Relaxed surfaces of AlCaMnF7 (P2/m)

Miller indices refer to the conventional cell with roughly a = 7.4 Å, b = 3.6 Å, c = 6.2 Å, beta = 121.1°. A slab's termination, or an adsorbate's site, needn't be the most stable one. Unless it was free, the lattice is the bulk crystal's, which may come from another functional.

A (011) slab (8 Al, 8 Ca, 56 F and 8 Mn atoms), relaxed in r2SCAN+U:
80
Lattice="7.4289 0 0 -1.0417 12.8864 0 0 0 26.9763" pbc="T T F"
F 5.639 9.79 7.938
F -0.738 12.472 7.879
F 4.68 4.115 8.293
F 2.473 2.85 8.357
F 6.265 6.571 8.433
F 3.125 0.045 8.485
F 0.613 10.387 8.655
F 1.62 5.101 8.808
Mn 1.474 1.038 8.932
Al 6.43 11.073 8.947
Ca 6.828 4.545 8.993
Al 3.147 4.312 9.078
Mn 5.226 8.089 9.102
Ca 2.716 11.005 9.143
F 4.812 11.61 9.423
F 0.039 2.42 9.668
F 3.44 8.865 9.722
F 3.806 5.799 9.891
F 6.245 9.682 10.332
F -0.28 12.137 10.271
F 3.23 3.582 10.673
F 2.328 1.145 11.046
F 6.158 4.4 11.115
F 5.638 7.376 11.17
F 2.168 10.946 11.329
F 0.591 8.299 11.464
F 4.724 1.825 11.683
Ca 6.884 2.327 11.929
Mn 4.646 5.55 11.92
Ca 2.712 8.801 11.943
Al 6.42 8.862 11.949
Al 3.112 2.42 12.084
Mn 0.705 12.175 12.124
F 1.507 3.075 12.42
F 4.808 9.396 12.409
F 3.257 6.739 12.802
F -0.26 10.306 12.777
F 0.158 0.378 12.878
F 3.895 3.738 13.1
F 2.988 1.259 13.455
F 6.595 7.974 13.523
F 5.688 5.496 13.878
F 1.995 8.856 14.102
F 6.324 2.495 14.179
F 1.371 11.814 14.202
F 0.646 6.159 14.56
F 3.733 12.725 14.57
Al 6.471 6.814 14.895
Mn 0.407 9.945 14.857
Al 3.163 0.372 15.03
Ca 6.871 0.433 15.037
Mn 4.936 3.685 15.06
Ca 2.698 6.907 15.052
F 4.858 7.41 15.294
F 1.563 0.936 15.514
F 6.373 11.175 15.651
F 3.945 1.858 15.809
F 3.424 4.834 15.866
F -0.174 8.088 15.933
F 6.351 5.651 16.304
F 2.296 12.439 16.648
F 1.393 9.983 16.708
F 5.777 3.434 17.088
F 6.142 0.369 17.258
F 2.115 6.814 17.313
F 3.73 10.511 17.556
Ca 5.825 11.117 17.838
Mn 4.356 1.146 17.877
Al 6.436 4.922 17.9
Ca 2.755 4.689 17.988
Mn 0.68 8.196 18.048
Al 2.112 11.048 18.032
F 0.534 4.133 18.168
F 0.5 11.734 18.324
F 3.317 2.663 18.546
F 6.458 9.189 18.494
F -0.319 6.384 18.62
F 4.904 5.119 18.687
F 2.903 12.331 19.041
F 1.852 9.649 19.1

A (011) slab (4 Al, 4 Ca, 28 F and 4 Mn atoms), relaxed in r2SCAN+U with the first 17 atoms held:
40
Lattice="7.1912 0 0 -3.2992 6.6561 0 0 0 26.4218" pbc="T T F"
F 5.204 1.729 11.054
F 0.404 3.635 11.211
F 3.43 3.499 11.597
Mn 0.024 1.794 11.994
Al 3.62 1.794 11.994
Ca 1.97 5.122 11.994
F 3.809 0.089 12.391
F 3.536 6.61 12.776
F 2.035 1.859 12.934
F 4.524 2.243 13.488
F -0.177 2.626 14.043
F 2.214 4.532 14.2
F -1.951 4.396 14.586
Mn 1.834 2.691 14.983
Al 5.429 2.691 14.983
Ca 3.78 6.019 14.983
F 5.619 0.986 15.38
F 0.444 0.325 7.889
F 3.408 0.582 8.217
F -1.309 2.681 8.419
F 1.591 2.483 8.643
Mn 5.655 0.776 8.839
Al 1.782 0.749 9.01
Ca 0.155 4.172 8.987
F -1.325 5.711 9.543
F 1.825 5.651 9.796
F 0.278 0.862 10.22
F 2.668 1.318 10.581
F 1.412 0.924 15.977
F 3.845 2.759 15.969
F -0.82 3.172 16.513
F 1.557 3.608 17.281
F 4.095 5.405 17.366
Mn 3.675 3.477 17.925
Ca 1.77 0.283 18.041
Al -0.084 3.491 18.054
F -0.051 5.204 18.358
F 3.2 1.742 18.728
F 0.399 1.993 18.775
F -1.657 3.439 18.878

A (001) slab (4 Al, 4 Ca, 28 F and 4 Mn atoms), relaxed in r2SCAN+U with the first 14 atoms held:
40
Lattice="7.2152 0 0 0 7.4289 0 0 0 25.2897" pbc="T T F"
Mn 1.804 1.597 11.451
Mn 5.411 1.597 11.451
F 0 2.432 12.441
F 3.608 2.432 12.441
F 1.804 0.117 12.849
F 5.411 0.117 12.849
F 0 4.806 13.411
F 3.608 4.806 13.411
Al 0 3.194 14.12
F 1.804 3.194 14.12
Al 3.608 3.194 14.12
F 5.411 3.194 14.12
Ca 0 6.908 14.12
Ca 3.608 6.908 14.12
F 1.804 3.519 7.097
F 5.411 3.519 7.097
F 0 0.849 7.967
F 3.608 0.849 7.967
Ca 0 3.171 8.171
Ca 3.608 3.171 8.171
F 0 5.359 8.93
F 3.608 5.359 8.93
Al 0 7.045 9.128
Al 3.608 7.045 9.128
F 1.804 7.037 9.258
F 5.411 7.037 9.258
F 1.804 2.651 9.772
F 5.411 2.651 9.772
F 0 0.431 10.7
F 3.608 0.431 10.7
F 0 1.574 14.828
F 3.608 1.574 14.828
F 1.804 6.333 15.436
F 5.411 6.333 15.436
F 0 3.942 15.79
F 3.608 3.942 15.79
Mn 1.804 4.924 16.892
Mn 5.411 4.924 16.892
F 0 5.297 17.823
F 3.608 5.297 17.823

A (10-1) slab (4 Al, 4 Ca, 28 F and 4 Mn atoms), relaxed in r2SCAN+U with the first 18 atoms held:
40
Lattice="7.2152 0 0 -3.6076 6.8145 0 0 0 25.8418" pbc="T T F"
F -1.804 3.701 10.951
F 1.804 3.701 10.951
Ca 0 2.309 11.242
Ca 3.608 2.309 11.242
Mn -1.804 5.716 11.242
Mn 1.804 5.716 11.242
F 1.804 0.916 11.533
F 5.411 0.916 11.533
F 0 5.459 12.512
F 3.608 5.459 12.512
F 0 3.06 13.33
F 3.608 3.06 13.33
F -1.804 4.617 14.152
Al 0 4.617 14.152
F 1.804 4.617 14.152
Al 3.608 4.617 14.152
F 0 6.175 14.975
F 3.608 6.175 14.975
F 0 6.362 6.9
F 3.608 6.362 6.9
Al 0 0.039 8.459
Al 3.608 0.039 8.459
F -1.804 6.752 8.682
F 1.804 6.752 8.682
F 0 1.631 9.118
F 3.608 1.631 9.118
F 0 5.829 9.966
F 3.608 5.829 9.966
F 0 3.833 15.806
F 3.608 3.833 15.806
F 1.804 1.433 16.786
F 5.411 1.433 16.786
Ca 0 0.131 16.968
Ca 3.608 0.131 16.968
Mn -1.804 3.488 17.25
Mn 1.804 3.488 17.25
F -1.804 5.601 17.523
F 1.804 5.601 17.523
F 0 3.039 18.23
F 3.608 3.039 18.23

A (101) slab (8 Al, 8 Ca, 56 F and 8 Mn atoms), relaxed in r2SCAN+U:
80
Lattice="7.2152 0 0 3.6076 11.8886 0 0 0 28.3638" pbc="T T F"
F 8.161 11.669 6.491
F 5.215 8.967 8.071
Al 8.352 11.477 8.116
F 8.807 9.712 8.16
F 0.832 2.06 8.295
F 4.315 1.495 8.43
F 6.236 0.018 8.881
Mn 6.208 2.186 9.145
Mn 2.552 2.376 9.14
Ca 3.453 8.746 9.234
F 7.034 11.142 9.169
Ca 6.947 8.821 9.343
F 6.775 4.096 9.544
F 3.456 6.554 9.499
F 3.745 3.976 9.553
F 7.186 6.627 9.557
F 1.713 5.106 10.638
F 5.184 8.675 10.746
F 8.896 8.807 10.706
Al 3.509 5.315 10.77
Al 7.132 5.337 10.774
F 1.933 1.881 11.025
F 5.315 5.665 11.014
F 5.55 1.825 11.067
F 3.32 6.67 12.026
F 3.586 4.105 12.059
F 7.1 4.114 12.056
F 7.33 6.671 12.061
Ca 3.714 1.922 12.503
Ca 7.301 1.953 12.533
Mn 5.337 7.617 12.48
Mn 8.962 8.049 12.597
F 3.55 11.612 12.815
F 7.23 11.591 12.778
F 3.738 9.036 13.105
F 6.997 9.048 13.059
F 1.876 1.882 13.882
F 5.466 2.076 13.926
F 8.985 10.26 14.036
Al 3.571 10.502 14.194
Al 7.178 10.501 14.169
F 5.378 10.743 14.327
F 5.466 7.039 14.438
F 9.091 7.233 14.482
F 3.738 0.079 15.258
F 6.997 0.066 15.305
F 7.158 9.391 15.549
F 3.623 9.413 15.586
Mn 1.747 1.066 15.767
Ca 7.301 7.162 15.831
Mn 5.337 1.498 15.884
Ca 3.714 7.193 15.86
F 3.32 2.444 16.338
F 7.33 2.444 16.303
F 3.586 5.009 16.305
F 7.1 5.001 16.308
F 5.315 3.45 17.35
F 9.149 7.234 17.339
F 5.55 7.289 17.297
F 5.184 0.439 17.617
Al 3.509 3.799 17.594
Al 7.132 3.778 17.59
F 1.681 0.308 17.658
F 1.713 4.009 17.726
F 7.186 2.487 18.807
F 6.775 5.019 18.82
F 3.745 5.138 18.811
F 3.456 2.561 18.865
Ca 6.947 0.293 19.021
Ca 3.453 0.369 19.129
Mn 2.552 6.738 19.224
Mn 6.208 6.928 19.219
F 3.427 9.861 19.195
F 6.236 9.097 19.483
F 4.315 7.619 19.934
F 8.047 7.055 20.069
Al 4.744 9.526 20.248
F 5.2 11.291 20.204
F 5.215 0.148 20.293
F 4.554 9.334 21.873
